Relaxed structures from a DFT study of an N vacancy near the interface of Si3N4 on the polar faces of GaN

They can include metastable forms and reference structures, such as a clean host or a free molecule. Learned potentials proposed many of the starting structures, and made any amorphous part.

A periodic cell (Ga75H21N145Si50, charge -4, net moment 1 μB), relaxed in r2SCAN:
291
Lattice="11.4786 0 0 -0.4415 11.4701 0 -0.2932 -0.2245 23.9293" pbc="T T T"
H 7.267 10.371 0.041
N 0.021 6.621 0.523
N 10.051 1.26 0.665
N 9.163 4.394 0.682
N 6.947 1.972 0.822
N 3.809 2.71 0.818
N 0.753 3.544 0.82
N 6.116 4.976 0.755
N 2.134 8.86 0.836
N 10.497 9.651 0.816
N 4.282 11.084 0.773
N 1.652 0.439 0.876
N 3.037 5.773 0.859
N 8.281 7.359 0.914
N 5.237 8.076 0.889
N 7.389 10.406 1.04
Ga 8.691 2.489 1.318
Ga 10.117 7.838 1.342
Ga 0.341 1.669 1.392
Ga 5.653 3.173 1.417
Ga 10.934 4.853 1.407
Ga 4.733 6.256 1.409
Ga 1.758 7.025 1.364
Ga 0.803 10.188 1.405
Ga 9.194 10.991 1.408
Ga 6.502 0.279 1.47
Ga 3.344 0.902 1.457
Ga 2.551 4.077 1.453
Ga 7.837 5.559 1.45
Ga 3.887 9.338 1.494
Ga 6.974 8.616 1.557
N 8.747 2.518 3.335
N 10.944 4.827 3.335
N 1.668 7.09 3.349
N 10.085 7.845 3.31
N 6.506 0.198 3.422
N 3.45 0.95 3.411
N 0.331 1.741 3.377
N 5.619 3.267 3.376
N 2.543 4.003 3.401
N 7.852 5.556 3.375
N 4.789 6.319 3.379
N 3.881 9.366 3.413
N 0.786 10.121 3.379
N 9.19 10.927 3.369
N 6.975 8.615 3.463
Ga 1.655 0.45 4.011
Ga 10.058 1.243 4.026
Ga 6.976 2.003 3.993
Ga 3.87 2.738 4.039
Ga 0.777 3.51 4.016
Ga 9.187 4.276 4.006
Ga 6.081 5.034 4.023
Ga 2.998 5.806 3.988
Ga -0.078 6.596 4.019
Ga 8.331 7.34 4.022
Ga 2.093 8.86 4.037
Ga 10.506 9.638 4.011
Ga 7.427 10.426 4.045
Ga 5.204 8.085 4.06
Ga 4.316 11.159 4.069
N 2.997 5.809 5.95
N 1.663 0.451 5.984
N 10.068 1.22 5.99
N 6.978 1.991 5.955
N 3.878 2.745 5.985
N 0.787 3.516 5.969
N 9.2 4.282 5.954
N 6.094 5.039 5.961
N -0.087 6.585 5.965
N 8.325 7.351 5.961
N 5.205 8.102 5.99
N 2.104 8.875 5.984
N 10.509 9.642 5.965
N 7.432 10.417 5.99
N 4.319 11.163 6.008
Ga 6.535 0.213 6.626
Ga 3.421 0.968 6.641
Ga 0.356 1.735 6.648
Ga 8.74 2.497 6.609
Ga 5.649 3.252 6.612
Ga 2.554 4.026 6.616
Ga 10.963 4.799 6.622
Ga 7.867 5.561 6.577
Ga 4.761 6.307 6.602
Ga 1.683 7.086 6.62
Ga 10.085 7.875 6.635
Ga 6.984 8.625 6.598
Ga 3.869 9.375 6.624
Ga 0.779 10.146 6.666
Ga 9.202 10.905 6.655
N 7.869 5.573 8.498
N 4.767 6.304 8.537
N 6.978 8.635 8.528
N 6.527 0.206 8.575
N 3.42 0.972 8.587
N 0.367 1.735 8.613
N 8.741 2.499 8.557
N 5.65 3.251 8.553
N 2.561 4.021 8.563
N 10.981 4.808 8.568
N 1.69 7.091 8.557
N 10.092 7.903 8.571
N 3.868 9.37 8.555
N 0.778 10.138 8.639
N 9.213 10.894 8.619
Ga 9.191 4.31 9.141
Ga 5.214 8.097 9.147
Ga 10.068 1.225 9.226
Ga 6.973 1.99 9.217
Ga 3.883 2.755 9.239
Ga 6.117 5.042 9.161
Ga 2.998 5.803 9.206
Ga -0.085 6.625 9.233
Ga 8.326 7.362 9.17
Ga 2.118 8.86 9.249
Ga 7.426 10.405 9.21
Ga 4.297 11.153 9.199
Ga 1.679 0.442 9.307
Ga 0.817 3.522 9.263
Ga 10.517 9.632 9.4
N 8.327 7.398 11.046
N 9.195 4.354 11.056
N 6.142 5.032 11.086
N 3.016 5.795 11.133
N -0.074 6.669 11.138
N 5.215 8.079 11.068
N 4.261 11.118 11.124
N 10.04 1.251 11.16
N 6.978 1.976 11.175
N 3.9 2.763 11.174
N 2.147 8.838 11.198
N 7.415 10.418 11.159
N 1.688 0.427 11.276
N 0.825 3.525 11.25
N 10.541 9.727 11.467
Ga 6.46 0.165 11.742
Ga 8.756 2.589 11.712
Ga 10.965 4.895 11.654
Ga 7.878 5.668 11.698
Ga 4.796 6.286 11.7
Ga 6.987 8.603 11.692
Ga 5.67 3.276 11.792
Ga 1.69 7.043 11.828
Ga 3.926 9.314 11.771
Ga 3.462 0.983 11.926
Ga 0.334 1.715 11.862
Ga 2.612 4.049 11.926
Ga 9.105 11 11.912
Ga 0.926 10.098 12.032
Ga 10.044 8.001 12.336
H 0.164 1.537 13.401
H 4.038 1.252 13.568
N 8.921 3.008 13.558
N 10.846 5.184 13.587
N 8.162 5.89 13.613
N 4.939 6.196 13.598
N 6.835 8.376 13.585
N 5.659 11.33 13.561
N 5.673 3.41 13.731
N 2.993 4.235 13.792
N 1.661 6.979 13.776
N 4.052 8.753 13.778
N 9.013 0.017 13.93
H 6.638 3.601 13.996
H 0.018 4.502 13.997
Si 8.347 7.626 13.964
N 1.553 9.728 13.969
Si 9.179 4.644 14.075
H 4.271 9.699 14.128
Si -0.038 6.866 14.162
Si 5.434 7.668 14.21
Si 4.606 4.69 14.3
H 0.484 2.646 14.429
Si 5.457 1.196 14.545
Si 2.451 8.299 14.49
H 9.325 11.004 14.463
Si 6.955 11.159 14.627
Si 8.782 1.743 14.69
N 7.21 1.356 15.244
N 0.599 3.361 15.154
Si 0.932 10.56 15.239
Si 2.231 3.866 15.254
N 1.554 0.77 15.47
N 10.701 10.609 15.621
N 9.234 4.351 15.74
N 8.554 7.953 15.74
N 10.098 1.832 15.852
N 3.4 2.685 15.854
N 5.726 7.638 15.92
N 4.621 0.308 15.985
N -0.317 6.792 15.963
N 6.612 10.167 15.957
Si 10.636 3.448 16.134
N 4.74 4.813 16.054
Si -0.095 0.788 16.194
N 2.851 8.029 16.2
Si 3.041 1.122 16.292
H 9.133 5.145 16.358
N 2 5.215 16.4
Si 7.09 8.582 16.407
Si 9.857 7.59 16.808
Si 4.597 3.308 16.927
Si 4.421 7.897 16.937
N 1.321 10.017 16.897
H 6.428 1.969 16.998
Si 5.278 10.803 16.959
Si 0.541 5.742 17.113
Si 3.503 5.357 17.184
Si -0.343 10.194 17.258
N -0.382 4.206 17.576
Si 2.541 9.143 17.603
N 4.293 9.511 17.618
N 5.744 2.317 17.68
H 6.83 6.031 17.797
N -0.14 0.317 17.906
N 2.579 1.341 17.923
N 10.342 8.901 17.902
N 9.415 6.444 18.018
N 4.111 6.65 18.107
N 7.137 8.733 18.137
N 6.883 0.087 18.181
N 3.583 3.972 18.177
H 2.014 0.621 18.344
H 8.755 2.155 18.434
N 0.635 6.725 18.566
Si 7.954 5.99 18.744
Si 2.73 2.724 18.905
Si 7.413 10.334 18.871
N 9.614 2.203 18.975
Si 10.07 3.873 18.995
Si 5.952 1.259 19.134
Si 10.381 0.712 19.312
N 8.373 4.432 19.303
Si 10.583 6.497 19.319
N 2.126 8.821 19.337
N 9.017 10.665 19.444
Si 10.141 9.287 19.607
Si 6.534 8.102 19.703
Si 4.302 6.252 19.823
N 1.372 3.049 19.922
Si 1.62 7.246 19.931
N 5.025 -0.088 19.957
N 10.939 4.956 20.035
N 3.868 2.265 20.089
N 5.452 4.882 20.169
N 7.526 6.829 20.214
N 6.44 2.465 20.348
N 2.588 5.847 20.27
N 9.919 7.753 20.28
N 4.93 7.895 20.274
N 6.683 9.721 20.315
Si 7.14 4.039 20.417
N 2.191 0.296 20.478
Si 1.141 4.636 20.595
N -0.011 9.885 20.578
Si 1.736 10.047 20.571
Si 4.93 3.34 20.746
Si 3.812 0.715 20.782
Si 4.815 9.714 20.798
N 11.04 0.989 20.899
Si 1.151 1.592 20.962
H -0.361 10.76 21.004
Si 8.722 7.325 21.446
N 0.714 7.338 21.55
H 0.171 8.2 21.516
N 3.16 9.852 21.668
Si 7.297 10.049 21.931
N 8.441 0.188 22.195
N 7.372 4.284 22.162
N 0.769 4.784 22.302
N 9.559 5.977 22.334
N 8.213 8.675 22.316
H 7.652 0.799 22.428
N 4.525 3.61 22.398
N 5.55 10.117 22.403
N 4.097 0.92 22.462
N 1.685 2.271 22.482
N 10.131 2.962 22.538
Si 9.976 1.088 22.589
H 5.498 6.095 22.55
Si -0.159 6.199 22.634
Si 8.983 4.329 22.831
Si 5.793 4.699 22.934
Si 3.415 2.382 23.023
Si 0.362 3.286 23.018
Si 4.066 10.806 22.953
H 1.893 8.641 23.743
H 10.132 9.458 23.724
H 7.94 7.303 23.832
H 4.984 7.914 23.799

A periodic cell (Ga75H21N145Si50, charge -3), relaxed in r2SCAN:
291
Lattice="11.4786 0 0 -0.4415 11.4701 0 -0.2932 -0.2245 23.9293" pbc="T T T"
H 7.252 10.296 0.009
N 10.17 1.221 0.417
N 0.04 6.632 0.517
N 9.181 4.406 0.663
N 1.688 0.426 0.824
N 6.99 1.959 0.775
N 3.835 2.71 0.829
N 0.761 3.564 0.822
N 6.136 4.973 0.757
N 3.059 5.771 0.846
N 2.166 8.853 0.828
N 10.54 9.63 0.778
N 4.304 11.082 0.767
N 8.303 7.356 0.912
N 5.263 8.072 0.887
N 7.418 10.398 0.999
Ga 8.738 2.487 1.256
Ga 9.236 10.972 1.323
Ga 0.4 1.67 1.358
Ga 5.694 3.161 1.412
Ga 10.946 4.874 1.418
Ga 4.75 6.255 1.419
Ga 1.783 7.024 1.365
Ga 10.139 7.833 1.35
Ga 0.838 10.18 1.394
Ga 6.534 0.271 1.452
Ga 3.37 0.895 1.458
Ga 2.58 4.085 1.466
Ga 7.853 5.56 1.46
Ga 3.915 9.333 1.494
Ga 6.998 8.611 1.561
N 0.354 1.733 3.335
N 8.79 2.501 3.271
N 10.965 4.825 3.338
N 1.69 7.084 3.347
N 10.104 7.843 3.309
N 9.218 10.932 3.299
N 6.531 0.192 3.4
N 3.469 0.942 3.404
N 5.65 3.253 3.365
N 2.566 3.998 3.405
N 7.873 5.548 3.376
N 4.81 6.31 3.383
N 3.904 9.359 3.411
N 0.811 10.118 3.363
N 6.998 8.61 3.461
Ga 1.676 0.442 4.006
Ga 10.086 1.231 4.001
Ga 7.013 1.991 3.975
Ga 3.897 2.729 4.035
Ga 0.796 3.502 4.01
Ga 9.209 4.261 3.994
Ga 6.102 5.023 4.025
Ga 3.017 5.802 3.997
Ga -0.056 6.595 4.022
Ga 8.352 7.333 4.027
Ga 2.115 8.855 4.035
Ga 10.526 9.641 3.992
Ga 7.459 10.424 4.023
Ga 5.226 8.078 4.064
Ga 4.342 11.152 4.063
N 7.004 1.981 5.943
N 9.216 4.268 5.945
N 1.683 0.445 5.979
N 10.091 1.21 5.969
N 3.899 2.735 5.985
N 0.805 3.502 5.966
N 6.112 5.026 5.963
N 3.015 5.799 5.958
N -0.069 6.576 5.966
N 8.342 7.337 5.964
N 5.223 8.09 5.995
N 2.121 8.868 5.984
N 10.527 9.637 5.952
N 7.456 10.408 5.974
N 4.34 11.153 6.005
Ga 6.559 0.202 6.615
Ga 3.44 0.957 6.637
Ga 0.374 1.723 6.646
Ga 8.764 2.484 6.6
Ga 5.671 3.239 6.605
Ga 2.571 4.015 6.613
Ga 10.979 4.789 6.615
Ga 7.884 5.547 6.577
Ga 4.78 6.293 6.607
Ga 1.699 7.078 6.62
Ga 10.102 7.868 6.627
Ga 7.003 8.616 6.592
Ga 3.887 9.364 6.622
Ga 9.221 10.897 6.645
Ga 0.796 10.14 6.662
N 7.877 5.557 8.506
N 4.784 6.282 8.55
N 6.991 8.621 8.529
N 6.541 0.191 8.576
N 3.434 0.959 8.597
N 0.383 1.721 8.623
N 8.759 2.486 8.554
N 5.662 3.234 8.558
N 2.573 4.009 8.571
N 10.993 4.798 8.566
N 1.703 7.082 8.562
N 10.105 7.894 8.568
N 3.881 9.354 8.561
N 0.793 10.135 8.647
N 9.225 10.885 8.616
Ga 9.206 4.297 9.138
Ga 5.228 8.077 9.144
Ga 10.082 1.213 9.225
Ga 6.993 1.975 9.201
Ga 3.894 2.745 9.226
Ga 6.131 5.019 9.169
Ga 3.008 5.794 9.206
Ga -0.074 6.615 9.228
Ga 8.341 7.35 9.163
Ga 2.126 8.851 9.248
Ga 7.442 10.388 9.202
Ga 4.313 11.135 9.186
Ga 1.693 0.434 9.316
Ga 0.824 3.512 9.259
Ga 10.529 9.622 9.39
N 8.334 7.381 11.045
N 9.203 4.339 11.059
N 6.15 4.985 11.121
N 3.019 5.784 11.143
N -0.072 6.66 11.138
N 5.22 8.044 11.072
N 4.272 11.091 11.131
N 10.053 1.238 11.168
N 6.994 1.96 11.172
N 3.902 2.751 11.19
N 2.147 8.828 11.206
N 7.425 10.396 11.164
N 1.723 0.427 11.328
N 0.827 3.516 11.255
N 10.55 9.722 11.469
Ga 6.481 0.148 11.714
Ga 8.773 2.579 11.716
Ga 10.967 4.889 11.653
Ga 7.892 5.653 11.699
Ga 4.802 6.249 11.703
Ga 6.99 8.58 11.688
Ga 5.679 3.229 11.779
Ga 1.686 7.035 11.829
Ga 3.927 9.275 11.764
Ga 3.504 0.969 11.856
Ga 0.339 1.713 11.875
Ga 2.597 4.048 11.92
Ga 9.115 10.986 11.909
Ga 0.925 10.083 12.044
Ga 10.035 7.994 12.319
H 0.159 1.556 13.417
N 6.083 -0.032 13.54
H 3.959 1.206 13.522
N 8.901 3.012 13.57
N 10.832 5.182 13.591
N 8.153 5.894 13.616
N 4.989 6.091 13.609
N 6.807 8.348 13.581
N 5.582 3.162 13.849
N 2.957 4.214 13.8
N 1.64 6.979 13.782
N 4.04 8.69 13.778
N 8.987 0.043 13.957
H 0.002 4.502 14.004
Si 8.337 7.633 13.959
N 1.547 9.742 13.994
H 6.554 3.383 14.091
Si 9.165 4.65 14.081
H 4.287 9.625 14.137
Si -0.062 6.866 14.159
Si 5.429 7.601 14.209
Si 4.556 4.629 14.341
H 0.443 2.651 14.447
Si 5.476 1.308 14.499
Si 2.427 8.298 14.5
H 9.287 11.017 14.493
Si 6.924 11.208 14.622
Si 8.773 1.759 14.714
N 0.56 3.365 15.175
N 7.184 1.398 15.261
Si 2.181 3.881 15.266
Si 0.902 10.576 15.258
N 1.524 0.79 15.486
N 9.206 4.364 15.748
N 8.535 7.975 15.735
N 10.674 10.639 15.666
N 4.623 0.413 15.913
N 10.065 1.844 15.903
N 3.372 2.712 15.858
N 5.708 7.636 15.922
N 6.575 10.186 15.923
N -0.345 6.805 15.964
N 4.714 4.812 16.08
Si -0.117 0.812 16.241
Si 10.601 3.464 16.158
N 2.822 8.034 16.21
Si 3.014 1.15 16.286
N 1.966 5.233 16.397
H 9.096 5.16 16.363
Si 7.066 8.601 16.386
Si 9.832 7.607 16.808
Si 4.401 7.921 16.929
N 1.301 10.041 16.912
Si 5.263 10.855 16.914
H 6.396 2.017 17.014
Si 4.545 3.323 16.971
Si 0.509 5.761 17.116
Si 3.462 5.38 17.194
Si -0.357 10.213 17.291
N 11.072 4.214 17.596
Si 2.522 9.162 17.602
N 4.266 9.567 17.564
N 5.702 2.337 17.7
H 6.812 6.042 17.799
N 2.578 1.345 17.93
N 10.316 8.917 17.912
N -0.15 0.333 17.976
N 9.397 6.461 18.02
N 4.087 6.674 18.106
N 7.116 8.759 18.118
N 6.869 0.115 18.162
N 3.512 3.989 18.195
H 2.025 0.613 18.346
H 8.75 2.141 18.605
N 0.616 6.747 18.563
Si 7.937 6 18.744
Si 2.673 2.728 18.929
Si 7.387 10.351 18.853
Si 10.063 3.888 19.027
Si 5.936 1.27 19.133
N 9.635 2.209 19.103
N 8.356 4.436 19.3
Si 10.566 6.517 19.318
N 2.116 8.839 19.332
Si 10.366 0.692 19.396
N 8.99 10.67 19.48
Si 10.118 9.29 19.613
Si 6.513 8.121 19.687
Si 4.283 6.268 19.821
N 4.988 -0.058 19.939
N 1.291 3.027 19.944
Si 1.605 7.26 19.928
N 10.922 4.987 20.046
N 3.802 2.302 20.127
N 5.431 4.897 20.159
N 7.508 6.853 20.209
N 6.406 2.481 20.344
N 2.568 5.854 20.261
N 9.903 7.764 20.282
N 4.909 7.917 20.26
N 6.647 9.748 20.289
Si 7.117 4.053 20.413
N 2.149 0.312 20.501
Si 1.114 4.651 20.595
N -0.024 9.885 20.572
Si 1.724 10.056 20.573
Si 4.901 3.361 20.748
Si 3.782 0.737 20.789
Si 4.791 9.736 20.785
Si 1.132 1.596 21.037
N 10.995 0.935 21.099
H -0.385 10.703 21.081
Si 8.703 7.361 21.443
N 0.709 7.364 21.541
H 0.166 8.226 21.503
N 3.149 9.874 21.658
Si 7.268 10.09 21.894
N 8.369 0.278 22.121
N 7.368 4.304 22.151
N 0.767 4.823 22.3
N 9.55 6.023 22.336
N 8.21 8.738 22.283
N 4.526 3.627 22.405
N 5.538 10.145 22.38
H 7.578 0.81 22.505
N 4.084 0.932 22.463
Si 9.82 1.242 22.495
N 1.68 2.3 22.517
N 10.125 3.028 22.497
H 5.498 6.105 22.553
Si -0.159 6.238 22.639
Si 8.973 4.391 22.825
Si 5.794 4.712 22.944
Si 3.43 2.399 23.042
Si 0.379 3.345 23.033
Si 4.059 10.82 22.954
H 1.926 8.63 23.735
H 10.187 9.398 23.685
H 7.956 7.28 23.831
H 5.007 7.9 23.797

A periodic cell (Ga75H21N145Si50, charge -2, net moment 1 μB), relaxed in r2SCAN:
291
Lattice="11.4786 0 0 -0.4415 11.4701 0 -0.2932 -0.2245 23.9293" pbc="T T T"
H 7.255 10.297 0.012
N 10.167 1.226 0.428
N 0.037 6.63 0.527
N 9.183 4.405 0.671
N 1.687 0.427 0.832
N 6.993 1.96 0.784
N 3.837 2.711 0.833
N 0.763 3.565 0.827
N 6.136 4.976 0.76
N 2.167 8.854 0.83
N 10.54 9.632 0.781
N 4.305 11.084 0.771
N 3.058 5.772 0.854
N 8.304 7.356 0.917
N 5.264 8.074 0.891
N 7.42 10.399 1.002
Ga 8.739 2.492 1.255
Ga 9.236 10.972 1.323
Ga 0.402 1.673 1.36
Ga 5.694 3.164 1.41
Ga 10.949 4.873 1.419
Ga 4.751 6.256 1.418
Ga 1.783 7.025 1.367
Ga 10.138 7.835 1.351
Ga 0.84 10.181 1.394
Ga 6.533 0.27 1.45
Ga 3.372 0.896 1.457
Ga 2.582 4.084 1.467
Ga 7.851 5.56 1.46
Ga 3.915 9.334 1.495
Ga 6.999 8.612 1.561
N 0.355 1.734 3.338
N 8.794 2.499 3.271
N 10.966 4.826 3.338
N 1.691 7.085 3.349
N 10.105 7.843 3.31
N 9.22 10.932 3.3
N 6.532 0.191 3.401
N 3.47 0.942 3.405
N 5.652 3.253 3.366
N 2.567 3.998 3.407
N 7.874 5.546 3.377
N 4.811 6.31 3.384
N 3.905 9.359 3.412
N 0.812 10.118 3.365
N 7 8.609 3.462
Ga 1.678 0.443 4.005
Ga 10.089 1.23 4.003
Ga 7.013 1.991 3.971
Ga 3.898 2.728 4.034
Ga 0.798 3.502 4.008
Ga 9.211 4.262 3.991
Ga 6.102 5.023 4.023
Ga 3.019 5.803 3.995
Ga -0.055 6.596 4.023
Ga 8.352 7.332 4.025
Ga 2.116 8.856 4.035
Ga 10.528 9.641 3.991
Ga 7.459 10.423 4.021
Ga 5.227 8.079 4.062
Ga 4.343 11.152 4.062
N 7.005 1.98 5.939
N 9.216 4.267 5.94
N 10.527 9.637 5.949
N 1.683 0.444 5.977
N 10.092 1.209 5.969
N 3.9 2.734 5.983
N 0.805 3.501 5.963
N 6.112 5.025 5.961
N 3.015 5.8 5.955
N -0.069 6.576 5.965
N 8.343 7.337 5.962
N 5.223 8.09 5.993
N 2.12 8.869 5.984
N 7.457 10.408 5.971
N 4.34 11.153 6.003
Ga 6.559 0.201 6.612
Ga 3.441 0.956 6.635
Ga 0.375 1.723 6.644
Ga 8.764 2.484 6.598
Ga 5.672 3.238 6.602
Ga 2.572 4.015 6.61
Ga 10.979 4.788 6.612
Ga 7.884 5.546 6.574
Ga 4.781 6.292 6.605
Ga 1.7 7.078 6.619
Ga 10.102 7.868 6.626
Ga 7.003 8.616 6.59
Ga 3.888 9.364 6.621
Ga 9.221 10.896 6.645
Ga 0.796 10.14 6.661
N 8.76 2.484 8.549
N 7.879 5.555 8.501
N 4.785 6.279 8.545
N 6.991 8.621 8.525
N 6.542 0.189 8.571
N 3.436 0.956 8.591
N 0.384 1.718 8.618
N 5.663 3.232 8.552
N 2.573 4.008 8.564
N 10.993 4.794 8.561
N 1.704 7.081 8.558
N 10.106 7.893 8.565
N 3.882 9.352 8.557
N 0.792 10.133 8.642
N 9.226 10.883 8.613
Ga 9.206 4.295 9.136
Ga 5.228 8.075 9.141
Ga 10.082 1.211 9.223
Ga 6.993 1.974 9.199
Ga 3.894 2.743 9.223
Ga 6.132 5.016 9.167
Ga 3.008 5.792 9.204
Ga -0.073 6.612 9.225
Ga 8.341 7.348 9.161
Ga 2.127 8.848 9.246
Ga 7.442 10.387 9.202
Ga 4.313 11.132 9.185
Ga 1.696 0.431 9.313
Ga 0.826 3.511 9.257
Ga 10.528 9.62 9.389
N 8.333 7.379 11.041
N 9.204 4.337 11.054
N 6.149 4.98 11.118
N 3.019 5.783 11.139
N -0.071 6.657 11.132
N 5.219 8.042 11.067
N 4.271 11.089 11.125
N 10.054 1.237 11.164
N 6.994 1.959 11.166
N 3.899 2.748 11.18
N 0.828 3.513 11.248
N 2.145 8.827 11.2
N 7.422 10.396 11.162
N 1.722 0.423 11.311
N 10.548 9.721 11.46
Ga 6.477 0.15 11.713
Ga 8.773 2.578 11.714
Ga 10.967 4.887 11.653
Ga 7.893 5.651 11.698
Ga 4.802 6.247 11.702
Ga 6.989 8.578 11.686
Ga 5.673 3.222 11.772
Ga 1.686 7.034 11.828
Ga 3.927 9.272 11.76
Ga 3.5 0.965 11.865
Ga 0.342 1.709 11.87
Ga 2.598 4.047 11.918
Ga 9.113 10.986 11.906
Ga 0.925 10.083 12.039
Ga 10.034 7.992 12.321
H 0.177 1.54 13.411
N 6.085 -0.009 13.541
H 3.868 1.162 13.478
N 8.902 3.011 13.566
N 10.833 5.181 13.587
N 8.155 5.895 13.611
N 4.994 6.086 13.606
N 6.804 8.351 13.578
N 2.954 4.216 13.796
N 1.639 6.982 13.777
N 4.039 8.692 13.77
N 8.996 0.037 13.947
N 5.576 3.143 13.855
H 0.002 4.5 14.004
Si 8.333 7.635 13.959
N 1.54 9.746 13.986
H 6.549 3.374 14.085
Si 9.166 4.65 14.08
H 4.285 9.624 14.136
Si -0.062 6.864 14.158
Si 5.428 7.6 14.208
Si 4.55 4.628 14.345
H 0.446 2.65 14.45
Si 5.528 1.322 14.534
Si 2.425 8.301 14.495
H 9.294 11.012 14.489
Si 6.934 11.199 14.616
Si 8.788 1.757 14.711
N 0.559 3.368 15.173
N 7.206 1.393 15.272
Si 2.179 3.885 15.266
Si 0.899 10.578 15.255
N 1.525 0.791 15.489
N 9.206 4.363 15.746
N 8.532 7.974 15.733
N 10.671 10.643 15.667
N 4.634 0.431 15.907
N 10.071 1.845 15.902
N 3.371 2.719 15.857
N 5.706 7.638 15.919
N 6.578 10.186 15.92
N -0.347 6.806 15.961
N 4.712 4.816 16.081
Si -0.113 0.813 16.248
Si 10.603 3.467 16.159
N 2.821 8.038 16.204
Si 3.014 1.157 16.283
N 1.964 5.238 16.395
H 9.09 5.158 16.362
Si 7.065 8.6 16.388
Si 9.829 7.606 16.808
Si 4.398 7.925 16.926
N 1.298 10.039 16.907
Si 5.267 10.86 16.913
H 6.406 2.033 17.032
Si 4.542 3.328 16.976
Si 0.508 5.764 17.116
Si 3.459 5.384 17.195
Si -0.359 10.212 17.291
N 11.072 4.215 17.598
Si 2.52 9.165 17.6
N 4.262 9.574 17.556
N 5.7 2.345 17.708
H 6.809 6.043 17.803
N 2.583 1.346 17.93
N 10.313 8.918 17.912
N -0.149 0.332 17.981
N 9.395 6.46 18.02
N 4.083 6.679 18.106
N 7.113 8.76 18.119
N 6.867 0.118 18.164
N 3.507 3.994 18.198
H 2.032 0.611 18.345
H 8.749 2.142 18.619
N 0.614 6.749 18.565
Si 7.936 6 18.746
Si 2.672 2.729 18.931
Si 7.386 10.353 18.855
Si 10.064 3.889 19.03
Si 5.933 1.271 19.139
N 9.637 2.209 19.111
N 8.357 4.437 19.305
Si 10.564 6.518 19.318
N 2.116 8.842 19.334
Si 10.366 0.69 19.401
N 8.989 10.67 19.484
Si 10.117 9.29 19.613
Si 6.511 8.121 19.688
Si 4.281 6.27 19.822
N 4.988 -0.059 19.944
Si 1.603 7.263 19.93
N 1.291 3.027 19.951
N 3.803 2.303 20.129
N 10.922 4.989 20.05
N 5.43 4.899 20.164
N 7.507 6.855 20.211
N 2.565 5.857 20.265
N 9.903 7.763 20.284
N 4.907 7.919 20.262
N 6.647 9.748 20.291
N 6.406 2.481 20.351
Si 7.117 4.053 20.416
N 2.148 0.313 20.505
Si 1.115 4.653 20.597
N -0.025 9.885 20.575
Si 1.723 10.057 20.575
Si 3.781 0.738 20.791
Si 4.901 3.362 20.751
Si 4.79 9.735 20.788
Si 1.132 1.596 21.043
N 10.993 0.935 21.112
H -0.388 10.701 21.087
Si 8.702 7.362 21.444
N 0.707 7.367 21.55
H 0.162 8.228 21.508
N 3.147 9.874 21.664
Si 7.268 10.088 21.896
N 8.37 0.277 22.13
N 7.368 4.305 22.157
N 0.768 4.825 22.305
N 9.549 6.024 22.344
N 8.211 8.737 22.291
N 4.526 3.629 22.41
N 5.539 10.144 22.386
H 7.574 0.81 22.503
N 4.084 0.933 22.468
Si 9.814 1.248 22.495
N 1.679 2.299 22.525
N 10.124 3.029 22.506
H 5.497 6.111 22.559
Si -0.161 6.238 22.64
Si 8.972 4.393 22.828
Si 5.793 4.715 22.943
Si 3.431 2.4 23.043
Si 0.381 3.348 23.036
Si 4.059 10.82 22.954
H 1.927 8.63 23.737
H 10.183 9.397 23.689
H 7.959 7.281 23.835
H 5.008 7.903 23.8
